Crystal record: Rb4MoSe4 (P-43m)

Rb4MoSe4 was built from Rb4MoS4 (P-43m; itself a randomly generated crystal) by replacing S by Se.

VASP relaxed the cell in PBE, with PBE PAW potentials (Se, Rb_sv, Mo_sv), a 450 eV cutoff, Gaussian smearing of 0.02 eV. That geometry also served for the hybrid HSE06@PBE (GPAW) and PBEsol (GPAW). A copy was also relaxed with the machine-learned potential PET-OMat-S.

Computing times, on virtual CPUs of a shared server
Method | k-points | One run
PBE (VASP) | 4×4×4 | not given
PBEsol (GPAW) | 4×4×4 | 2.6 min on 2 CPUs
HSE06@PBE (GPAW) | 2×2×2 | 80 s on 4 CPUs
PET-OMat-S | n/a | under 1 s on 1 CPU
One run is the wall time to compute the 9-atom cell from scratch, at fixed geometry with those k-points, plus any analysis of its bands, orbitals and charges, which differs between methods.

In PBE, the conduction edge lies off the points of symmetry and was only roughly located, which at times puts the electron mass 10% or more off. The spins were started parallel, and another order may lie lower. A review of the runs doubts the band gap from HSE06@PBE (GPAW), as the k-points may have missed a band edge, or a crossing of bands.

data_Rb4MoSe4
_symmetry_space_group_name_H-M 'P-43m'
_symmetry_Int_Tables_number 215
_cell_length_a 7.018
_cell_length_b 7.018
_cell_length_c 7.018
_cell_angle_alpha 90
_cell_angle_beta 90
_cell_angle_gamma 90
loop_
_atom_site_label
_atom_site_fract_x
_atom_site_fract_y
_atom_site_fract_z
Se1 0.2981 0.2981 0.2981
Rb1 0.2139 0.2139 0.7861
Mo1 0.5 0.5 0.5

Property | Method and value
Band gap (eV) | PBE gives 0.32, HSE06@PBE gives 1.37, PBEsol gives 0.22
Formation energy (eV/atom) | PBE gives −0.822, PET-OMat-S gives −0.824
Spin moment per atom (μB) | PBE gives 0.22, HSE06@PBE gives 0.22, PBEsol gives 0.22
Volume per atom (Å³) | PBE gives 38.41, PET-OMat-S gives 38.34
Bulk modulus (GPa) | PET-OMat-S gives 13
Harmonic-mean electron mass (m_e) | PBE gives 0.925
Harmonic-mean hole mass (m_e) | PBE gives 2.13

In PBE the valence edge is mainly Mo d and Se p.

At 0 K, PET-OMat-S finds no imaginary vibration in a supercell of 72 atoms.